Relaxed structures from a DFT study of Ga on Ta's site at the top of the slip by 1/2[1-11] on (110) in Ta (Im-3m)

They can include metastable forms and reference structures, such as a clean host or a free molecule. Learned potentials proposed many of the starting structures, and made any amorphous part.

A guest at one site (GaTa107), relaxed in r2SCAN with the slip held:
108
Lattice="7.6326 -5.3971 0 1.9081 10.7941 0 -1.4311 0 21.1746" pbc="T T T"
Ta 5.724 -4.044 1.094
Ta 1.909 -1.353 1.093
Ta 4.771 -1.351 1.101
Ta 7.63 -1.349 1.099
Ta 3.819 1.345 1.094
Ta 6.68 1.348 1.096
Ta 0.956 1.351 1.083
Ta 2.862 4.049 1.096
Ta 5.721 4.049 1.092
Ta 8.584 4.049 1.082
Ta 1.911 6.748 1.1
Ta 4.77 6.746 1.102
Ta 3.818 -2.7 3.429
Ta 0.001 0 3.411
Ta 2.858 0.001 3.44
Ta 1.92 2.718 3.415
Ta 4.769 2.698 3.435
Ta 7.618 2.681 3.415
Ta 0.953 5.398 3.448
Ta 6.684 5.395 3.437
Ta 6.688 -2.704 3.452
Ta 5.725 -0.008 3.452
Ta 3.813 5.404 3.452
Ta 2.856 8.102 3.45
Ta 0.987 1.372 5.694
Ta 8.556 4.027 5.692
Ta 5.736 -4.047 5.751
Ta 4.77 -1.359 5.775
Ta 7.634 -1.356 5.783
Ta 1.898 -1.349 5.75
Ta 3.826 1.349 5.76
Ta 6.68 1.344 5.771
Ta 5.716 4.047 5.757
Ta 2.858 4.053 5.769
Ta 1.906 6.752 5.781
Ta 4.77 6.755 5.776
Ga 0.005 -0.009 7.942
Ta 6.709 -2.763 8.13
Ta 3.817 -2.701 8.124
Ta 2.871 -0.01 8.072
Ta 5.721 -0.034 8.134
Ta 1.917 2.69 8.109
Ta 4.769 2.701 8.098
Ta 7.623 2.714 8.106
Ta 0.951 5.401 8.138
Ta 3.815 5.435 8.132
Ta 6.672 5.407 8.067
Ta 2.834 8.154 8.127
Ta 1.392 0.042 10.49
Ta 8.14 5.364 10.491
Ta 5.264 -2.712 10.581
Ta 4.252 -0.005 10.583
Ta 7.133 0.005 10.607
Ta 3.344 2.705 10.593
Ta 6.2 2.686 10.59
Ta 0.491 2.773 10.613
Ta 2.411 5.383 10.606
Ta 5.29 5.403 10.578
Ta 1.419 8.016 10.607
Ta 4.277 8.119 10.579
Ta 3.337 -1.356 12.93
Ta 6.195 -1.355 12.941
Ta -0.488 1.338 12.896
Ta 2.375 1.338 12.915
Ta 5.236 1.35 12.931
Ta 1.433 4.048 12.941
Ta 4.304 4.051 12.928
Ta 7.164 4.057 12.911
Ta 0.475 6.748 12.94
Ta 3.344 6.755 12.939
Ta 6.206 6.751 12.928
Ta 2.398 9.452 12.897
Ta 5.251 -2.705 15.248
Ta 1.428 -0.002 15.24
Ta 4.292 -0.004 15.244
Ta 0.48 2.688 15.24
Ta 3.344 2.696 15.247
Ta 6.198 2.703 15.244
Ta 5.249 5.402 15.241
Ta 8.114 5.399 15.235
Ta 1.428 8.104 15.24
Ta 4.287 8.103 15.248
Ta 7.155 -0.003 15.255
Ta 2.385 5.399 15.254
Ta 6.204 -1.35 17.595
Ta 3.342 -1.349 17.591
Ta -0.472 1.349 17.584
Ta 2.391 1.351 17.588
Ta 5.249 1.35 17.594
Ta 1.429 4.047 17.592
Ta 4.289 4.049 17.591
Ta 7.151 4.047 17.584
Ta 0.475 6.746 17.593
Ta 3.336 6.749 17.594
Ta 6.202 6.746 17.588
Ta 2.384 9.443 17.584
Ta 5.249 -2.7 19.93
Ta 1.43 0.001 19.923
Ta 4.293 -0.003 19.937
Ta 7.156 0 19.93
Ta 0.479 2.698 19.926
Ta 3.34 2.697 19.928
Ta 6.2 2.698 19.925
Ta 2.385 5.399 19.936
Ta 5.248 5.397 19.927
Ta 8.108 5.397 19.92
Ta 1.43 8.098 19.928
Ta 4.293 8.097 19.934

A guest at one site (GaTa107), relaxed in r2SCAN with the slip held:
108
Lattice="7.6326 -5.3971 0 1.9081 10.7941 0 -1.4311 0 21.1746" pbc="T T T"
Ta 5.731 -4.049 1.104
Ta 4.768 -1.35 1.067
Ta 7.636 -1.352 1.103
Ta 1.903 -1.346 1.105
Ta 0.954 1.35 1.098
Ta 6.679 1.349 1.098
Ta 3.809 1.351 1.102
Ta 5.725 4.049 1.099
Ta 8.582 4.04 1.086
Ta 2.868 4.055 1.087
Ta 1.909 6.745 1.098
Ta 4.771 6.748 1.1
Ta 3.82 -2.698 3.444
Ta 6.681 -2.698 3.426
Ta -0.004 -0.013 3.408
Ta 2.863 -0.001 3.426
Ta 5.719 -0.001 3.442
Ta 1.916 2.71 3.406
Ta 4.77 2.696 3.437
Ta 7.637 2.707 3.442
Ta 0.946 5.396 3.439
Ta 3.809 5.39 3.441
Ta 6.679 5.402 3.439
Ta 2.868 8.095 3.44
Ta 5.716 -4.043 5.75
Ta 3.825 1.343 5.747
Ga 0.953 1.355 5.737
Ta 4.77 -1.35 5.753
Ta 1.92 -1.348 5.75
Ta 7.618 -1.349 5.751
Ta 6.677 1.345 5.752
Ta 2.858 4.04 5.758
Ta 5.725 4.047 5.751
Ta 8.59 4.053 5.758
Ta 1.91 6.746 5.752
Ta 4.774 6.749 5.753
Ta 3.819 -2.688 8.085
Ta 6.677 -2.7 8.106
Ta -0.007 -0.027 8.097
Ta 2.862 0 8.104
Ta 5.728 -0.01 8.083
Ta 1.913 2.725 8.1
Ta 4.767 2.684 8.093
Ta 7.64 2.715 8.089
Ta 0.946 5.4 8.094
Ta 3.809 5.381 8.09
Ta 6.675 5.408 8.094
Ta 2.874 8.097 8.093
Ta 5.248 -2.699 10.584
Ta 1.422 -0.008 10.567
Ta 4.296 0.004 10.578
Ta 7.153 0.003 10.578
Ta 0.484 2.704 10.571
Ta 3.343 2.699 10.588
Ta 6.207 2.703 10.571
Ta 2.382 5.389 10.578
Ta 5.243 5.394 10.575
Ta 8.101 5.398 10.587
Ta 1.436 8.1 10.576
Ta 4.297 8.093 10.578
Ta 3.34 -1.349 12.927
Ta 6.203 -1.347 12.928
Ta 2.381 1.343 12.931
Ta -0.474 1.355 12.93
Ta 5.243 1.352 12.921
Ta 1.433 4.043 12.928
Ta 7.156 4.044 12.93
Ta 4.291 4.051 12.932
Ta 0.479 6.745 12.924
Ta 3.339 6.747 12.925
Ta 6.207 6.746 12.924
Ta 2.383 9.447 12.928
Ta 5.247 -2.697 15.245
Ta 1.429 -0.002 15.246
Ta 4.293 0 15.245
Ta 7.159 0.002 15.245
Ta 3.342 2.7 15.248
Ta 5.246 5.397 15.249
Ta 8.108 5.397 15.247
Ta 1.43 8.093 15.248
Ta 4.293 8.096 15.245
Ta 0.478 2.699 15.25
Ta 6.202 2.697 15.251
Ta 2.386 5.397 15.25
Ta 6.206 -1.351 17.591
Ta 3.338 -1.349 17.591
Ta -0.481 1.348 17.594
Ta 5.25 1.348 17.594
Ta 2.383 1.35 17.59
Ta 1.437 4.048 17.592
Ta 4.294 4.049 17.59
Ta 7.153 4.046 17.589
Ta 0.479 6.745 17.587
Ta 3.339 6.749 17.593
Ta 6.201 6.747 17.589
Ta 2.38 9.445 17.594
Ta 5.245 -2.696 19.934
Ta 1.433 -0.002 19.934
Ta 4.294 0.001 19.927
Ta 7.153 -0.004 19.933
Ta 0.479 2.695 19.928
Ta 3.342 2.695 19.933
Ta 6.203 2.699 19.931
Ta 2.385 5.395 19.933
Ta 5.247 5.402 19.933
Ta 8.108 5.399 19.928
Ta 1.432 8.098 19.935
Ta 4.29 8.097 19.928

A guest at one site (GaTa107), relaxed in r2SCAN with the slip held:
108
Lattice="7.6326 -5.3971 0 1.9081 10.7941 0 -1.4311 0 21.1746" pbc="T T T"
Ta 5.727 -4.046 1.088
Ta 1.908 -1.352 1.088
Ta 4.765 -1.352 1.1
Ta 7.626 -1.349 1.098
Ta 3.814 1.344 1.097
Ta 0.962 1.36 1.08
Ta 6.682 1.354 1.094
Ta 2.858 4.043 1.095
Ta 8.58 4.038 1.078
Ta 5.727 4.054 1.099
Ta 1.914 6.745 1.097
Ta 4.774 6.749 1.101
Ta 3.816 -2.698 3.426
Ta 6.673 -2.687 3.43
Ga 0 -0.004 3.415
Ta 2.866 -0.001 3.429
Ta 5.719 0 3.431
Ta 1.914 2.708 3.432
Ta 4.771 2.698 3.433
Ta 7.627 2.691 3.433
Ta 0.954 5.397 3.434
Ta 3.822 5.398 3.43
Ta 6.673 5.4 3.43
Ta 2.868 8.084 3.429
Ta 5.72 -4.044 5.749
Ta 4.773 -1.351 5.734
Ta 7.632 -1.354 5.745
Ta 3.817 1.342 5.746
Ta 6.685 1.355 5.748
Ta 2.858 4.042 5.748
Ta 5.725 4.053 5.747
Ta 4.77 6.749 5.734
Ta 1.911 6.752 5.747
Ta 1.91 -1.352 5.753
Ta 0.959 1.348 5.755
Ta 8.578 4.049 5.759
Ta 3.818 -2.701 8.108
Ta 6.686 -2.702 8.089
Ta 0.001 0.002 8.091
Ta 2.86 -0.012 8.086
Ta 5.726 -0.002 8.09
Ta 1.914 2.692 8.101
Ta 4.769 2.697 8.094
Ta 7.625 2.707 8.103
Ta 0.954 5.399 8.091
Ta 3.814 5.398 8.089
Ta 6.683 5.406 8.082
Ta 2.855 8.101 8.092
Ta 5.251 -2.699 10.578
Ta 1.428 -0.001 10.58
Ta 4.292 0.001 10.575
Ta 7.155 -0.001 10.579
Ta 0.477 2.696 10.578
Ta 3.339 2.703 10.581
Ta 6.199 2.696 10.581
Ta 2.386 5.399 10.579
Ta 5.249 5.397 10.573
Ta 8.113 5.396 10.576
Ta 1.432 8.096 10.58
Ta 4.292 8.097 10.58
Ta 3.342 -1.348 12.929
Ta 6.202 -1.349 12.931
Ta -0.476 1.348 12.929
Ta 5.249 1.349 12.931
Ta 2.387 1.35 12.93
Ta 1.431 4.047 12.932
Ta 4.29 4.049 12.929
Ta 7.153 4.049 12.93
Ta 0.476 6.745 12.932
Ta 3.339 6.746 12.93
Ta 6.199 6.746 12.927
Ta 2.386 9.445 12.927
Ta 1.429 0.001 15.247
Ta 7.158 0 15.247
Ta 0.481 2.699 15.249
Ta 3.339 2.698 15.247
Ta 6.2 2.698 15.248
Ta 5.247 5.397 15.247
Ta 1.428 8.097 15.25
Ta 4.293 8.096 15.248
Ta 5.251 -2.7 15.25
Ta 4.296 -0.001 15.25
Ta 2.385 5.397 15.251
Ta 8.106 5.398 15.25
Ta 6.201 -1.352 17.598
Ta 3.342 -1.35 17.59
Ta -0.477 1.347 17.592
Ta 2.385 1.345 17.596
Ta 5.248 1.35 17.595
Ta 1.431 4.046 17.596
Ta 7.153 4.05 17.592
Ta 4.291 4.051 17.596
Ta 0.479 6.749 17.597
Ta 3.338 6.749 17.59
Ta 6.2 6.748 17.596
Ta 2.386 9.443 17.596
Ta 5.253 -2.703 19.942
Ta 1.423 0 19.94
Ta 4.291 0 19.936
Ta 7.154 0.001 19.937
Ta 0.482 2.704 19.927
Ta 3.338 2.699 19.936
Ta 6.197 2.694 19.926
Ta 2.387 5.398 19.938
Ta 5.257 5.395 19.941
Ta 8.11 5.397 19.939
Ta 1.427 8.101 19.942
Ta 4.294 8.093 19.908

A guest at one site (GaTa107), relaxed in r2SCAN with the slip held:
108
Lattice="7.6326 -5.3971 0 1.9081 10.7941 0 -1.4311 0 21.1746" pbc="T T T"
Ta 5.716 -4.042 1.09
Ta 1.917 -1.361 1.087
Ta 4.77 -1.349 1.092
Ta 7.623 -1.339 1.09
Ta 3.825 1.345 1.087
Ta 6.677 1.35 1.09
Ga 0.953 1.35 1.096
Ta 5.725 4.048 1.089
Ta 8.586 4.042 1.089
Ta 2.864 4.053 1.09
Ta 1.907 6.745 1.088
Ta 4.773 6.745 1.09
Ta 3.819 -2.696 3.42
Ta 6.676 -2.697 3.436
Ta -0.007 -0.012 3.443
Ta 2.862 -0.001 3.434
Ta 5.722 -0.001 3.419
Ta 1.915 2.707 3.445
Ta 4.769 2.694 3.423
Ta 7.638 2.705 3.424
Ta 0.947 5.397 3.423
Ta 3.812 5.392 3.424
Ta 6.681 5.402 3.425
Ta 2.87 8.096 3.422
Ta 5.731 -4.051 5.739
Ta 7.635 -1.356 5.738
Ta 1.905 -1.343 5.739
Ta 0.953 1.349 5.738
Ta 6.678 1.349 5.74
Ta 3.81 1.355 5.737
Ta 5.725 4.048 5.742
Ta 1.907 6.745 5.74
Ta 4.772 6.746 5.741
Ta 4.769 -1.348 5.766
Ta 8.585 4.041 5.755
Ta 2.865 4.054 5.754
Ta 3.815 -2.698 8.098
Ta 6.68 -2.7 8.094
Ta 0.005 -0.001 8.095
Ta 2.865 0.002 8.091
Ta 5.722 -0.003 8.098
Ta 1.907 2.701 8.098
Ta 4.769 2.699 8.092
Ta 7.632 2.7 8.094
Ta 0.948 5.396 8.092
Ta 3.815 5.396 8.095
Ta 6.681 5.397 8.092
Ta 2.864 8.095 8.091
Ta 5.247 -2.698 10.58
Ta 1.432 0 10.579
Ta 4.293 -0.001 10.582
Ta 7.157 -0.001 10.58
Ta 0.476 2.698 10.582
Ta 3.344 2.699 10.582
Ta 6.202 2.7 10.582
Ta 2.385 5.395 10.582
Ta 5.246 5.398 10.579
Ta 8.109 5.399 10.582
Ta 1.429 8.094 10.583
Ta 4.291 8.096 10.578
Ta 6.206 -1.35 12.933
Ta 3.339 -1.35 12.93
Ta 2.385 1.349 12.932
Ta 5.25 1.348 12.934
Ta -0.478 1.35 12.934
Ta 1.436 4.048 12.931
Ta 4.294 4.048 12.928
Ta 7.153 4.046 12.929
Ta 0.478 6.745 12.928
Ta 3.336 6.748 12.931
Ta 6.2 6.747 12.931
Ta 2.381 9.447 12.931
Ta 4.295 0 15.247
Ta 8.107 5.399 15.25
Ta 4.291 8.095 15.247
Ta 5.245 -2.697 15.255
Ta 1.432 -0.003 15.254
Ta 7.155 -0.002 15.255
Ta 0.478 2.696 15.251
Ta 3.341 2.697 15.254
Ta 6.204 2.698 15.253
Ta 2.385 5.397 15.255
Ta 5.247 5.4 15.253
Ta 1.433 8.098 15.254
Ta 6.205 -1.353 17.605
Ta 3.339 -1.35 17.57
Ta -0.476 1.349 17.601
Ta 5.245 1.349 17.6
Ta 2.378 1.351 17.604
Ta 4.293 4.048 17.599
Ta 7.154 4.044 17.589
Ta 1.434 4.05 17.589
Ta 0.476 6.746 17.599
Ta 3.341 6.748 17.6
Ta 6.209 6.744 17.604
Ta 2.382 9.45 17.603
Ta 5.244 -2.695 19.925
Ta 1.438 -0.005 19.924
Ta 4.29 -0.002 19.94
Ta 7.147 -0.001 19.935
Ta 0.481 2.705 19.918
Ta 3.337 2.693 19.934
Ta 6.205 2.708 19.933
Ta 2.379 5.389 19.933
Ta 5.249 5.403 19.936
Ta 8.107 5.391 19.916
Ta 1.437 8.098 19.933
Ta 4.297 8.095 19.942

A guest at one site (GaTa107), relaxed in r2SCAN with the slip held:
108
Lattice="7.6326 -5.3971 0 1.9081 10.7941 0 -1.4311 0 21.1746" pbc="T T T"
Ta 5.73 -4.045 1.08
Ta 1.901 -1.355 1.1
Ta 4.773 -1.354 1.093
Ta 7.63 -1.351 1.077
Ta 6.676 1.341 1.083
Ta 0.95 1.356 1.092
Ta 3.822 1.355 1.102
Ta 2.857 4.047 1.083
Ta 5.719 4.037 1.083
Ta 8.587 4.054 1.084
Ta 4.777 6.748 1.083
Ta 1.914 6.756 1.083
Ta 3.813 -2.694 3.419
Ta 0.006 0 3.419
Ta 2.862 -0.001 3.422
Ta 5.717 0 3.418
Ta 1.912 2.694 3.419
Ta 4.773 2.703 3.433
Ta 7.632 2.697 3.427
Ta 0.953 5.398 3.422
Ta 3.817 5.398 3.423
Ta 6.679 5.397 3.423
Ta 2.859 8.091 3.431
Ta 6.68 -2.698 3.454
Ta 4.773 -1.352 5.743
Ta 1.908 -1.345 5.747
Ta 7.636 -1.349 5.75
Ta 3.816 1.347 5.749
Ta 6.679 1.345 5.745
Ta 0.951 1.352 5.743
Ta 2.861 4.045 5.744
Ta 5.723 4.046 5.746
Ta 8.585 4.051 5.746
Ta 1.909 6.75 5.746
Ta 4.773 6.751 5.744
Ta 5.721 -4.051 5.751
Ta 3.814 -2.698 8.097
Ta 6.679 -2.699 8.097
Ta 0.001 0.003 8.097
Ta 2.865 0.002 8.098
Ta 5.726 -0.001 8.097
Ta 1.909 2.699 8.098
Ta 4.77 2.696 8.099
Ta 7.632 2.697 8.099
Ta 0.956 5.396 8.095
Ta 3.815 5.397 8.1
Ta 6.675 5.395 8.097
Ta 2.86 8.099 8.098
Ta 5.246 -2.698 10.584
Ta 1.428 -0.002 10.582
Ta 4.293 -0.003 10.583
Ta 7.159 0.002 10.584
Ta 0.479 2.698 10.583
Ta 3.342 2.696 10.582
Ta 6.202 2.7 10.581
Ta 2.387 5.397 10.58
Ta 5.245 5.398 10.585
Ta 8.108 5.398 10.584
Ta 1.432 8.098 10.581
Ta 4.292 8.095 10.582
Ta 3.342 -1.352 12.938
Ta 6.204 -1.346 12.929
Ta 2.385 1.345 12.933
Ta 5.249 1.346 12.935
Ta -0.479 1.352 12.938
Ta 1.429 4.043 12.936
Ta 4.293 4.044 12.935
Ta 7.155 4.053 12.935
Ta 0.478 6.749 12.934
Ta 3.34 6.75 12.936
Ta 6.198 6.746 12.93
Ta 2.386 9.447 12.931
Ta 5.246 -2.699 15.227
Ta 3.342 2.703 15.249
Ta 1.429 8.091 15.247
Ta 1.431 0.001 15.259
Ta 4.287 0 15.262
Ta 7.155 0.001 15.257
Ta 0.48 2.694 15.261
Ta 6.202 2.7 15.253
Ta 2.385 5.396 15.257
Ta 5.248 5.396 15.258
Ta 8.117 5.397 15.262
Ta 4.289 8.1 15.261
Ta 3.343 -1.356 17.588
Ta 6.196 -1.352 17.6
Ta 5.247 1.343 17.596
Ta -0.48 1.354 17.587
Ta 2.392 1.355 17.58
Ta 1.424 4.046 17.598
Ta 4.287 4.038 17.598
Ta 7.158 4.056 17.597
Ta 3.345 6.747 17.597
Ta 6.204 6.748 17.603
Ta 0.483 6.757 17.597
Ta 2.38 9.439 17.578
Ta 5.247 -2.699 19.927
Ga 1.431 0 19.927
Ta 4.303 -0.006 19.925
Ta 7.153 0 19.925
Ta 0.467 2.712 19.928
Ta 3.339 2.699 19.927
Ta 6.201 2.699 19.927
Ta 2.385 5.397 19.927
Ta 5.25 5.397 19.93
Ta 8.1 5.403 19.929
Ta 1.431 8.095 19.928
Ta 4.303 8.082 19.927
